Relaxed structures from a DFT study of interstitial H near the interface of Hf0.5Zr0.5O2/SiO2 on Si(001)

They can include metastable forms and reference structures, such as a clean host or a free molecule. Learned potentials proposed many of the starting structures, and made any amorphous part.

A periodic cell (H5Hf17O130Si122Zr16, charge -1), relaxed in r2SCAN:
290
Lattice="10.8885 0 0 0 10.8885 0 1.0861 -0.355 38.0228" pbc="T T T"
O 2.847 2.715 0.159
O 8.311 8.104 0.233
Si 4.027 3.842 0.268
Si 9.46 9.254 0.274
Si 1.583 1.714 0.398
Si 1.987 7.019 0.366
Si 4.093 9.363 0.392
Si 7.197 6.953 0.498
Si 7.518 1.789 0.553
Si 9.186 3.571 0.6
Si 0.241 8.13 1.547
Si 2.822 0.032 1.596
Si 5.674 2.768 1.636
Si 8.481 0.012 1.715
Si 3.026 5.446 1.714
Si 5.623 8.182 1.735
Si 0.101 2.747 1.848
Si 8.308 5.37 1.801
Si 4.269 1.362 2.96
Si 9.783 6.781 3.001
Si 1.53 9.518 2.995
Si 7.027 9.561 3.04
Si 1.56 4.141 3.065
Si 4.337 6.791 3.123
Si 9.781 1.285 3.195
Si 6.922 4.086 3.154
Si 5.625 0.016 4.378
Si 2.929 2.723 4.369
Si 8.346 2.695 4.442
Si 0.215 5.474 4.439
Si 2.91 8.177 4.386
Si 8.399 8.156 4.367
Si 5.642 5.455 4.529
Si 0.256 10.825 4.491
Si 1.606 1.361 5.788
Si 6.977 1.351 5.783
Si 4.248 4.069 5.8
Si 9.731 4.081 5.777
Si 1.566 6.833 5.784
Si 7.054 6.825 5.803
Si 4.283 9.532 5.763
Si 9.732 9.488 5.795
Si 8.359 -0.013 7.117
Si 0.213 2.718 7.135
Si 5.634 2.72 7.141
Si 2.908 5.46 7.137
Si 5.66 8.181 7.14
Si 2.95 0.008 7.162
Si 8.391 5.441 7.166
Si 11.091 8.149 7.165
Si 4.312 1.372 8.53
Si 9.715 1.352 8.481
Si 1.559 4.106 8.499
Si 6.997 4.074 8.502
Si 4.292 6.8 8.496
Si 9.741 6.799 8.544
Si 1.567 9.52 8.503
Si 7.025 9.537 8.511
Si 11.055 -0.028 9.837
Si 2.953 2.777 9.847
Si 5.692 0.019 9.877
Si 8.347 2.7 9.859
Si 5.647 5.439 9.869
Si 11.096 5.435 9.895
Si 2.949 8.172 9.863
Si 8.366 8.169 9.889
Si 1.558 1.374 11.087
Si 9.681 4.077 11.21
Si 1.584 6.815 11.228
Si 6.987 6.807 11.236
Si 4.35 9.531 11.207
Si 7.026 1.354 11.298
Si 4.316 4.099 11.285
Si 9.705 9.531 11.279
Si 2.964 0.08 12.417
Si 11.059 2.65 12.451
Si 2.965 5.512 12.619
Si 8.335 5.452 12.594
Si 5.678 8.178 12.643
Si 11.11 8.169 12.593
Si 8.33 -0.042 12.71
Si 5.679 2.726 12.674
Si 1.53 4.038 13.727
Si 1.666 9.604 13.767
Si 4.278 1.308 13.945
Si 9.732 6.81 13.945
Si 9.781 1.321 13.951
Si 7.009 4.116 14.057
Si 4.252 6.92 14.063
Si 7.001 9.478 14.168
Si 2.628 2.518 15.086
Si 10.94 5.181 15.089
Si 0.558 0.183 15.188
Si 8.726 2.963 15.221
Si 3.278 8.774 15.244
Si 5.844 5.77 15.335
Si 5.096 10.399 15.257
Si 8.244 7.846 15.475
O 1.568 1.392 15.623
O 9.847 4.082 15.693
O 7.063 6.764 15.781
H 0.847 5.814 16.163
O 3.063 3.33 16.423
O 8.184 2.192 16.554
O 11.206 10.255 16.592
H 5.373 -0.054 16.656
O 5.09 5.438 16.739
O 2.496 8.662 16.712
O 8.92 8.116 16.952
Si 1.293 9.374 17.57
O 6.491 3.607 17.878
Si 7.858 2.752 18.044
Si 2.592 3.39 17.975
O 10.028 5.931 17.98
O 1.069 3.995 18.073
Si 5.311 4.681 18.147
Si 9.786 7.521 18.207
O 11.231 8.252 18.24
O 9.233 3.496 18.521
O 2.668 1.908 18.585
O 3.829 4.218 18.65
Si 10.508 4.523 18.656
O 1.976 10.274 18.723
O 7.411 1.566 19.017
O 5.933 5.613 19.309
Si 2.072 0.776 19.564
O 8.998 7.769 19.625
O 11.455 1.283 19.919
O 6.639 10.127 20.009
O 10.755 4.799 20.216
Si 7.515 0.593 20.297
O 9.115 0.301 20.434
Si 6.393 5.256 20.83
O 2.944 0.615 20.904
Si 10.374 1.063 21.079
O 7.846 4.607 21.07
Si 9.216 8.052 21.22
Hf 5.999 8.86 21.365
O 5.307 4.21 21.466
O 6.389 6.735 21.512
O 10.42 8.999 21.518
O 7.085 1.25 21.694
O 3.277 5.795 21.693
Zr 9.745 4.517 21.845
O 10.03 2.458 21.897
O 4.141 8.278 21.883
O 9.354 6.656 22.086
O 7.891 8.653 22.051
O 2.885 3.174 22.192
Si 3.913 4.405 22.232
O 1.554 7.706 22.183
O 10.998 0.315 22.374
Si 3.03 7.222 22.401
O 5.387 10.339 22.621
Hf 3.178 1.08 22.826
Zr 0.686 9.258 23.141
O 11.327 4.832 23.167
O 2.575 10.003 23.306
Zr 7.616 6.704 23.374
Hf 6.592 0.897 23.598
O 4.917 1.999 23.623
O 1.604 1.847 23.754
O 6.484 5.074 23.83
O 3.855 4.642 23.885
Hf 10.444 1.584 23.995
O 8.424 2.013 24.029
O 8.881 4.916 23.953
O 3.361 7.248 24.072
O 5.89 7.677 24.062
Hf 1.867 3.858 24.218
Zr 4.431 9.253 24.183
O 11.49 7.862 24.712
O 10.634 -0.226 24.782
Zr 10.45 6.05 24.801
O 8.754 7.501 24.842
O 6.261 10.189 24.935
Hf 5.055 5.977 25.013
O 3.727 0.362 25.098
Zr 7.521 3.661 25.056
O 11.01 3.12 25.296
O 1.423 5.508 25.501
O 6.595 1.72 25.588
Zr 4.558 2.247 25.813
O 2.716 3.049 25.949
O 5.598 4.073 25.94
Hf 2.166 7.351 26.066
O 3.723 8.799 26.091
O 6.73 6.301 26.34
O 3.794 6.085 26.548
O 8.634 9.771 26.587
O 9.812 6.022 26.671
Zr 6.823 -0.247 26.838
Hf 10.534 10.477 26.84
O 1.474 0.817 26.9
Hf 8.316 7.609 26.859
O 1.273 9.15 26.924
O 8.009 3.78 26.952
Zr 3.026 10.495 26.992
O 9.939 1.509 27.084
Hf 0.938 2.754 27.227
O 4.73 0.881 27.398
O 6.537 8.794 27.634
Zr 6.503 4.951 27.939
O 1.908 6.904 28.089
O 9.954 7.938 28.13
O 7.306 1.156 28.233
O 10.395 3.957 28.265
Hf 8.885 2.537 28.448
O 4.919 3.642 28.435
O 2.256 3.79 28.389
Zr 3.362 5.499 28.552
O 8.029 6.191 28.601
Hf 9.964 5.885 28.862
O 5.229 6.415 28.918
O 10.607 10.373 28.901
O 2.788 9.718 28.966
Zr 11.707 8.542 29.06
Zr 5.621 1.888 29.273
O 0.908 1.908 29.385
O 7.3 3.495 29.463
Hf 5.805 8.341 29.503
O 5.446 10.484 29.692
O 3.735 1.516 29.949
O 11.121 6.939 30.196
O 9.25 1.904 30.336
Hf 2.351 2.984 30.299
O 2.937 5.125 30.433
O 7.445 8.202 30.434
Hf 3.649 10.371 30.611
Zr 10.889 0.529 30.656
O 9.547 4.719 30.819
O 11.74 9.417 30.946
O 4.498 8.524 31.036
O 5.853 2.494 31.318
Zr 7.928 3.262 31.491
O 1.91 0.979 31.653
O 1.057 3.758 31.7
Si 10.591 4.565 32.042
Si 7.795 8.412 32.005
O 3.523 3.42 32.127
O 7.059 4.936 32.168
O 9.253 7.859 32.267
Hf 11.263 7.914 32.256
O 7.574 9.977 32.321
O 9.944 0.207 32.414
O 2.4 7.289 32.363
Zr 2.568 5.307 32.55
Si 4.812 2.587 32.575
O 3.01 9.843 32.645
O 7.813 1.728 32.734
O 11.225 5.865 32.735
O 6.61 7.592 32.826
O 4.216 1.1 32.899
Si 8.445 0.271 33.008
Si 2.69 0.484 33.025
O 9.779 3.628 33.144
O 4.763 6.028 33.099
Si 6.403 5.977 33.185
Hf 4.204 8.117 33.201
O 5.43 3.277 33.92
O 11.196 8.753 34.057
H 5.115 9.492 34.064
O 1.906 0.789 34.374
O 2.401 5.166 34.519
O 8.275 0.068 34.627
O 7.204 5.821 34.603
Si 9.989 3.451 34.798
O 3.357 7.59 34.941
O 11.504 2.885 35.167
O 8.795 2.519 35.333
O 3.487 2.517 35.423
Si 5.111 2.781 35.447
O 9.649 4.916 35.386
O 9.243 7.479 35.355
Si 1.95 1.95 35.506
Si 2.398 6.428 35.53
Si 10.746 8.138 35.461
Si 7.822 1.245 35.63
O 6.214 1.58 35.634
Si 8.493 6.059 35.561
O 11.779 6.955 35.847
O 5.421 3.804 36.694
O 10.805 9.222 36.712
O 1.855 1.262 36.982
O 2.823 5.855 37.007
O 8.184 0.782 37.134
O 7.872 5.982 37.07
H 5.829 9.579 37.209
H 10.768 3.65 37.303
O 4.098 7.863 37.967

A periodic cell (H5Hf17O130Si122Zr16, net moment 1 μB), relaxed in r2SCAN:
290
Lattice="10.8885 0 0 0 10.8885 0 1.0861 -0.355 38.0228" pbc="T T T"
O 2.844 2.724 0.187
Si 4.025 3.847 0.253
Si 1.989 7.016 0.344
O 8.313 8.108 0.259
Si 9.462 9.255 0.258
Si 1.58 1.717 0.386
Si 4.098 9.365 0.371
Si 7.522 1.793 0.532
Si 7.199 6.952 0.486
Si 9.192 3.577 0.584
Si 2.828 0.033 1.593
Si 5.678 2.77 1.639
Si 0.246 8.13 1.552
Si 8.48 0.017 1.716
Si 3.025 5.449 1.72
Si 5.624 8.187 1.731
Si 0.097 2.75 1.849
Si 8.313 5.367 1.801
Si 4.27 1.364 2.952
Si 9.784 6.781 2.993
Si 1.533 9.522 2.989
Si 7.029 9.562 3.031
Si 1.56 4.141 3.057
Si 4.337 6.797 3.117
Si 9.778 1.289 3.192
Si 6.924 4.089 3.151
Si 5.628 0.02 4.38
Si 2.931 2.723 4.374
Si 0.214 5.474 4.443
Si 2.911 8.183 4.392
Si 8.4 8.157 4.37
Si 8.346 2.699 4.45
Si 5.641 5.457 4.53
Si 0.256 10.827 4.492
Si 1.605 1.363 5.786
Si 6.977 1.352 5.783
Si 4.25 4.071 5.798
Si 9.732 4.083 5.779
Si 1.566 6.834 5.781
Si 7.053 6.826 5.801
Si 4.285 9.537 5.762
Si 9.733 9.489 5.793
Si 8.361 -0.013 7.123
Si 0.214 2.719 7.142
Si 5.634 2.722 7.147
Si 2.909 5.461 7.143
Si 5.661 8.183 7.145
Si 2.95 0.011 7.168
Si 8.39 5.443 7.172
Si 11.091 8.15 7.171
Si 4.311 1.374 8.532
Si 9.715 1.353 8.483
Si 1.56 4.107 8.502
Si 6.997 4.075 8.505
Si 4.294 6.802 8.498
Si 9.741 6.801 8.545
Si 1.568 9.521 8.504
Si 7.026 9.538 8.513
Si 11.055 -0.028 9.845
Si 5.692 0.02 9.884
Si 8.347 2.701 9.868
Si 2.952 2.778 9.856
Si 5.647 5.44 9.877
Si 11.095 5.437 9.901
Si 2.949 8.174 9.869
Si 8.366 8.17 9.897
Si 1.559 1.373 11.091
Si 9.681 4.078 11.213
Si 1.584 6.816 11.23
Si 6.987 6.808 11.241
Si 4.352 9.53 11.21
Si 7.025 1.354 11.303
Si 4.317 4.1 11.29
Si 9.705 9.532 11.283
Si 2.965 0.08 12.427
Si 11.059 2.65 12.461
Si 2.964 5.513 12.626
Si 8.335 5.451 12.606
Si 11.11 8.168 12.6
Si 8.329 -0.042 12.718
Si 5.679 2.726 12.683
Si 5.678 8.179 12.652
Si 1.529 4.041 13.73
Si 1.666 9.601 13.77
Si 4.279 1.308 13.953
Si 9.781 1.319 13.954
Si 9.733 6.81 13.951
Si 7.008 4.115 14.064
Si 4.249 6.922 14.067
Si 7 9.479 14.175
Si 2.626 2.522 15.096
Si 10.942 5.183 15.102
Si 0.557 0.18 15.198
Si 8.725 2.958 15.234
Si 5.84 5.77 15.348
Si 3.276 8.776 15.256
Si 5.098 10.402 15.268
Si 8.246 7.846 15.487
O 1.566 1.392 15.615
O 9.848 4.08 15.686
O 7.063 6.764 15.772
H 0.854 5.816 16.171
O 3.058 3.336 16.425
O 8.185 2.184 16.558
O 11.207 10.248 16.592
H 5.381 -0.05 16.665
O 5.081 5.446 16.744
O 2.492 8.658 16.713
O 8.922 8.115 16.955
Si 1.291 9.37 17.583
O 6.493 3.615 17.851
Si 2.588 3.39 17.983
O 10.027 5.928 17.97
Si 7.853 2.753 18.051
O 1.066 3.996 18.069
Si 5.311 4.681 18.152
Si 9.785 7.515 18.217
O 11.23 8.245 18.24
O 9.231 3.496 18.514
O 2.666 1.903 18.577
O 3.83 4.216 18.651
Si 10.506 4.523 18.662
O 1.978 10.275 18.722
O 7.391 1.575 19.021
O 5.939 5.61 19.308
Si 2.073 0.777 19.57
O 8.993 7.762 19.625
O 11.456 1.283 19.917
O 6.637 10.127 20.004
O 10.753 4.804 20.216
Si 7.511 0.592 20.297
O 9.114 0.308 20.414
Si 6.396 5.256 20.833
O 2.949 0.615 20.903
Si 10.37 1.063 21.076
O 7.848 4.603 21.064
Si 9.215 8.052 21.222
Hf 5.999 8.863 21.367
O 5.309 4.209 21.463
O 6.393 6.736 21.509
O 10.423 8.998 21.504
O 7.089 1.245 21.696
O 3.278 5.793 21.689
O 10.029 2.459 21.891
Zr 9.743 4.517 21.851
O 4.142 8.276 21.878
O 9.353 6.656 22.086
O 7.892 8.657 22.051
O 2.888 3.172 22.189
Si 3.914 4.403 22.23
O 1.554 7.705 22.177
O 10.988 0.312 22.37
Si 3.03 7.22 22.397
O 5.384 10.34 22.62
Hf 3.18 1.08 22.83
Zr 0.686 9.255 23.135
O 11.327 4.833 23.165
O 2.572 10.002 23.301
Zr 7.615 6.707 23.377
Hf 6.592 0.895 23.601
O 4.918 2 23.624
O 1.601 1.846 23.749
O 6.484 5.075 23.828
O 3.855 4.641 23.883
O 8.881 4.916 23.949
Hf 10.442 1.582 23.993
O 8.423 2.015 24.027
O 3.36 7.246 24.068
O 5.889 7.678 24.059
Hf 1.867 3.857 24.214
Zr 4.428 9.251 24.18
O 11.49 7.86 24.706
O 10.634 -0.226 24.78
Zr 10.45 6.048 24.799
O 8.755 7.502 24.842
O 6.257 10.188 24.936
Hf 5.053 5.977 25.01
O 3.722 0.364 25.093
Zr 7.52 3.661 25.054
O 11.009 3.121 25.292
O 1.423 5.506 25.499
O 6.596 1.719 25.589
Zr 4.558 2.249 25.812
O 2.714 3.048 25.946
O 5.597 4.073 25.939
Hf 2.164 7.351 26.061
O 3.721 8.798 26.086
O 6.729 6.3 26.338
O 3.793 6.086 26.547
O 8.633 9.771 26.585
O 9.811 6.02 26.67
Zr 6.821 -0.251 26.838
Hf 10.532 10.477 26.835
O 1.472 0.817 26.901
Hf 8.315 7.609 26.857
O 1.27 9.149 26.919
O 8.007 3.778 26.952
Zr 3.024 10.496 26.984
O 9.938 1.509 27.082
Hf 0.936 2.754 27.22
O 4.726 0.881 27.396
O 6.538 8.789 27.634
Zr 6.501 4.95 27.936
O 1.899 6.898 28.085
O 9.954 7.936 28.128
O 7.304 1.153 28.233
O 10.394 3.955 28.265
Hf 8.883 2.536 28.443
O 4.917 3.639 28.434
O 2.254 3.787 28.388
Zr 3.358 5.498 28.544
O 8.029 6.188 28.6
Hf 9.964 5.884 28.855
O 5.226 6.412 28.918
O 10.607 10.371 28.9
O 2.789 9.707 28.956
Zr 11.708 8.543 29.052
Zr 5.619 1.885 29.267
O 0.907 1.906 29.389
O 7.297 3.492 29.462
Hf 5.806 8.335 29.5
O 5.44 10.475 29.685
O 3.735 1.511 29.954
O 11.116 6.944 30.2
O 9.247 1.902 30.337
Hf 2.351 2.981 30.294
O 2.931 5.129 30.431
O 7.446 8.199 30.435
Zr 10.888 0.528 30.65
Hf 3.643 10.363 30.6
O 9.546 4.715 30.82
O 11.754 9.418 30.942
O 4.501 8.521 31.041
O 5.857 2.487 31.317
Zr 7.928 3.259 31.482
O 1.911 0.98 31.657
O 1.06 3.758 31.7
Si 10.593 4.564 32.039
Si 7.792 8.416 32.003
O 3.527 3.424 32.122
O 7.061 4.934 32.169
Hf 11.26 7.912 32.239
O 9.251 7.869 32.279
O 7.564 9.981 32.321
O 9.943 0.199 32.412
O 2.4 7.291 32.37
Zr 2.569 5.31 32.535
Si 4.813 2.589 32.569
O 3.023 9.847 32.648
O 7.817 1.734 32.746
O 11.224 5.865 32.734
O 6.608 7.594 32.827
O 4.217 1.111 32.921
Si 8.444 0.271 33.001
Si 2.695 0.486 33.022
O 9.786 3.627 33.148
O 4.761 6.028 33.1
Si 6.401 5.978 33.178
Hf 4.209 8.12 33.195
O 5.43 3.284 33.917
O 11.207 8.746 34.054
H 5.111 9.474 34.106
O 1.909 0.789 34.375
O 2.393 5.155 34.516
O 8.278 0.066 34.626
O 7.203 5.822 34.602
Si 9.992 3.451 34.793
O 3.357 7.584 34.945
O 11.503 2.886 35.18
O 8.802 2.52 35.348
O 3.489 2.518 35.442
Si 5.111 2.782 35.434
O 9.651 4.913 35.393
O 9.246 7.479 35.366
Si 10.753 8.131 35.449
Si 1.951 1.953 35.497
Si 8.495 6.057 35.549
Si 2.396 6.42 35.514
Si 7.823 1.246 35.616
O 6.216 1.586 35.64
O 11.783 6.954 35.864
O 5.42 3.805 36.691
O 10.805 9.22 36.707
O 1.853 1.265 36.982
O 2.825 5.844 37.001
O 8.176 0.778 37.13
O 7.875 5.982 37.067
H 5.83 9.577 37.186
H 10.79 3.672 37.3
O 4.1 7.863 37.971

A periodic cell (H5Hf17O130Si122Zr16, net moment 1 μB), relaxed in r2SCAN:
290
Lattice="10.8885 0 0 0 10.8885 0 1.0861 -0.355 38.0228" pbc="T T T"
O 2.874 2.726 0.129
O 8.348 8.12 0.196
Si 4.05 3.855 0.289
Si 2.054 7.051 0.349
Si 9.5 9.269 0.265
Si 1.617 1.721 0.406
Si 4.143 9.399 0.42
Si 7.243 6.968 0.502
Si 7.534 1.796 0.57
Si 9.208 3.575 0.596
Si 0.282 8.138 1.529
Si 2.857 0.053 1.616
Si 8.514 0.02 1.714
Si 5.698 2.783 1.652
Si 3.053 5.466 1.718
Si 5.665 8.192 1.74
Si 0.129 2.76 1.843
Si 8.345 5.382 1.801
Si 4.297 1.382 2.98
Si 9.821 6.795 2.997
Si 1.559 9.527 2.995
Si 7.062 9.573 3.046
Si 1.583 4.159 3.066
Si 4.37 6.806 3.128
Si 9.811 1.298 3.193
Si 6.954 4.104 3.159
Si 5.656 0.028 4.386
Si 2.953 2.743 4.377
Si 8.375 2.707 4.444
Si 0.242 5.489 4.444
Si 2.939 8.19 4.389
Si 8.434 8.168 4.369
Si 5.671 5.469 4.535
Si 0.283 10.836 4.491
Si 1.63 1.375 5.79
Si 7.005 1.365 5.788
Si 4.274 4.086 5.806
Si 9.756 4.095 5.781
Si 1.593 6.847 5.788
Si 7.083 6.84 5.807
Si 4.309 9.546 5.769
Si 9.759 9.501 5.799
Si 8.384 -0.001 7.122
Si 0.236 2.73 7.139
Si 5.658 2.734 7.145
Si 2.933 5.475 7.144
Si 5.686 8.194 7.144
Si 2.974 0.023 7.166
Si 8.415 5.454 7.17
Si 0.228 8.162 7.17
Si 4.333 1.387 8.534
Si 9.737 1.365 8.486
Si 1.582 4.119 8.503
Si 7.018 4.088 8.507
Si 4.315 6.815 8.502
Si 9.764 6.813 8.548
Si 1.59 9.535 8.508
Si 7.048 9.551 8.516
Si 11.076 -0.016 9.843
Si 5.712 0.033 9.881
Si 8.366 2.713 9.863
Si 2.973 2.789 9.854
Si 11.115 5.447 9.898
Si 5.667 5.451 9.875
Si 2.969 8.186 9.867
Si 8.386 8.181 9.894
Si 1.576 1.387 11.095
Si 9.699 4.09 11.214
Si 1.601 6.828 11.232
Si 7.005 6.821 11.242
Si 4.367 9.547 11.211
Si 7.044 1.368 11.303
Si 4.334 4.113 11.291
Si 9.724 9.544 11.285
Si 2.98 0.092 12.426
Si 11.074 2.663 12.458
Si 2.979 5.525 12.624
Si 8.351 5.463 12.599
Si 5.692 8.194 12.644
Si 11.127 8.179 12.599
Si 8.346 -0.029 12.714
Si 5.695 2.738 12.679
Si 1.543 4.052 13.734
Si 1.679 9.615 13.775
Si 4.294 1.322 13.953
Si 9.794 1.335 13.958
Si 9.744 6.821 13.952
Si 7.024 4.128 14.063
Si 4.263 6.939 14.065
Si 7.013 9.492 14.17
Si 2.639 2.529 15.091
Si 10.949 5.191 15.099
Si 0.568 0.195 15.194
Si 8.737 2.973 15.233
Si 5.855 5.786 15.331
Si 3.291 8.791 15.257
Si 5.11 10.413 15.265
Si 8.251 7.86 15.475
O 1.582 1.401 15.627
O 9.859 4.091 15.71
O 7.072 6.776 15.789
H 0.855 5.825 16.174
O 3.063 3.338 16.434
O 8.192 2.199 16.568
O 11.215 10.272 16.601
H 5.393 -0.04 16.663
O 5.084 5.452 16.728
O 2.509 8.685 16.728
O 8.926 8.138 16.953
Si 1.299 9.391 17.581
O 6.475 3.612 17.864
Si 7.844 2.765 18.048
Si 2.584 3.406 17.98
O 10.024 5.952 17.989
O 1.058 4.006 18.079
Si 5.3 4.692 18.131
Si 9.788 7.544 18.206
O 11.234 8.27 18.252
O 9.212 3.52 18.539
O 2.66 1.931 18.611
O 3.819 4.243 18.652
Si 10.497 4.538 18.651
O 1.971 10.292 18.745
O 7.389 1.598 19.044
O 5.935 5.621 19.293
Si 2.059 0.796 19.58
O 8.993 7.793 19.625
O 11.437 1.3 19.929
O 6.6 10.154 20.026
O 10.743 4.809 20.218
Si 7.482 0.617 20.316
O 9.085 0.322 20.45
Si 6.358 5.276 20.82
O 2.922 0.641 20.932
Si 10.35 1.081 21.079
O 7.811 4.641 21.109
Si 9.183 8.074 21.218
O 5.262 4.234 21.448
Hf 5.95 8.886 21.371
O 6.331 6.756 21.501
O 10.372 9.03 21.549
O 7.051 1.252 21.725
O 3.223 5.824 21.68
Zr 9.728 4.547 21.835
O 10.005 2.475 21.913
O 4.093 8.302 21.909
O 7.844 8.656 22.045
O 9.327 6.675 22.085
O 2.841 3.201 22.203
Si 3.87 4.435 22.212
O 1.508 7.738 22.202
O 10.974 0.335 22.38
Si 2.983 7.242 22.408
O 5.323 10.357 22.637
Hf 3.174 1.108 22.846
O 11.291 4.881 23.187
Zr 11.538 9.283 23.156
Zr 7.572 6.707 23.338
O 2.537 10.043 23.362
Hf 6.52 0.891 23.619
O 4.891 2.026 23.65
O 1.573 1.862 23.773
O 6.441 5.092 23.811
O 3.809 4.692 23.861
Hf 10.403 1.599 23.97
O 8.37 2.005 24.039
O 8.84 4.912 23.96
O 3.298 7.262 24.091
O 5.844 7.674 24.053
Hf 1.854 3.87 24.197
Zr 4.385 9.266 24.216
O 11.436 7.869 24.736
O 10.577 -0.208 24.793
Zr 10.404 6.039 24.82
O 8.707 7.487 24.832
O 6.256 10.145 24.945
Zr 7.468 3.642 24.991
Hf 5.005 5.992 24.991
O 3.771 0.366 25.161
O 10.946 3.149 25.27
O 6.55 1.683 25.647
O 1.36 5.523 25.554
O 2.649 3.107 25.93
O 5.583 4.095 25.898
Zr 4.498 2.171 26.022
Hf 2.117 7.391 26.063
O 3.677 8.8 26.116
O 6.642 6.332 26.36
O 3.753 6.085 26.573
O 8.609 9.719 26.633
O 9.684 6.024 26.71
Zr 6.777 -0.219 26.832
Hf 8.264 7.616 26.823
Hf 10.5 10.479 26.831
O 1.39 0.817 26.932
O 7.999 3.754 26.918
O 1.199 9.135 26.981
Zr 3.037 10.553 27.045
O 9.912 1.523 27.094
Hf 0.895 2.753 27.133
O 4.921 0.545 27.589
Zr 6.421 4.804 27.786
O 6.483 8.778 27.785
O 1.836 6.886 28.119
O 4.904 3.333 28.151
O 9.873 7.902 28.192
O 7.368 1.127 28.282
O 10.375 3.987 28.284
O 2.224 3.687 28.399
Hf 8.895 2.546 28.455
Zr 3.197 5.432 28.479
O 7.811 6.272 28.649
Hf 9.808 5.899 28.88
O 10.546 10.349 28.946
O 5.142 6.044 28.965
O 2.762 9.7 29.03
Zr 11.642 8.52 29.067
Zr 5.701 1.869 29.287
O 7.251 3.497 29.442
Hf 6.013 7.788 29.418
O 0.855 1.855 29.482
O 3.746 1.432 29.884
O 11.018 6.907 30.226
O 5.696 -0.109 30.274
Hf 2.355 2.87 30.285
O 9.204 1.911 30.373
O 2.954 4.983 30.429
O 7.524 8.157 30.539
Hf 3.69 10.335 30.602
Zr 10.849 0.479 30.672
O 9.505 4.695 30.822
O 4.634 8.444 30.805
H 6.37 10.5 30.925
O 11.698 9.354 31.001
O 5.794 2.651 31.323
Zr 7.891 3.27 31.481
O 2.031 0.809 31.661
O 1.021 3.668 31.689
Si 10.561 4.492 32.021
Si 7.752 8.414 32.097
O 3.423 3.289 32.224
O 7.144 5.024 32.15
O 2.445 7.195 32.238
Hf 11.175 7.844 32.246
O 7.454 9.996 32.341
O 9.861 0.18 32.432
Zr 2.493 5.144 32.503
O 9.198 7.89 32.465
Si 4.822 2.612 32.627
O 7.71 1.723 32.72
O 11.232 5.788 32.711
O 3.303 9.807 32.689
O 6.518 7.636 32.913
Si 8.375 0.293 33.027
O 4.341 1.091 32.991
O 4.789 5.93 33.008
Hf 4.116 7.902 32.96
Si 2.826 0.447 33.054
O 9.755 3.576 33.135
Si 6.427 5.963 33.212
O 5.442 3.347 33.946
O 11.294 8.706 34.03
O 2.002 0.725 34.382
O 2.479 5.224 34.472
O 8.192 0.058 34.635
O 7.243 5.839 34.614
Si 10.004 3.409 34.791
O 3.473 7.629 34.819
O 11.528 2.829 35.112
O 8.804 2.486 35.321
O 9.341 7.446 35.346
O 3.493 2.545 35.407
O 9.686 4.885 35.36
Si 1.982 1.916 35.504
Si 5.114 2.824 35.473
Si 2.517 6.474 35.497
Si 10.829 8.138 35.46
O 6.196 1.598 35.631
Si 8.553 6.048 35.571
Si 7.8 1.248 35.659
O 11.908 6.995 35.841
O 5.443 3.837 36.707
O 10.856 9.232 36.69
O 2.981 5.909 36.95
O 1.893 1.243 36.976
O 7.929 5.981 37.067
O 8.17 0.786 37.15
H 5.883 9.622 37.237
H 10.778 3.633 37.285
O 4.144 7.917 37.952
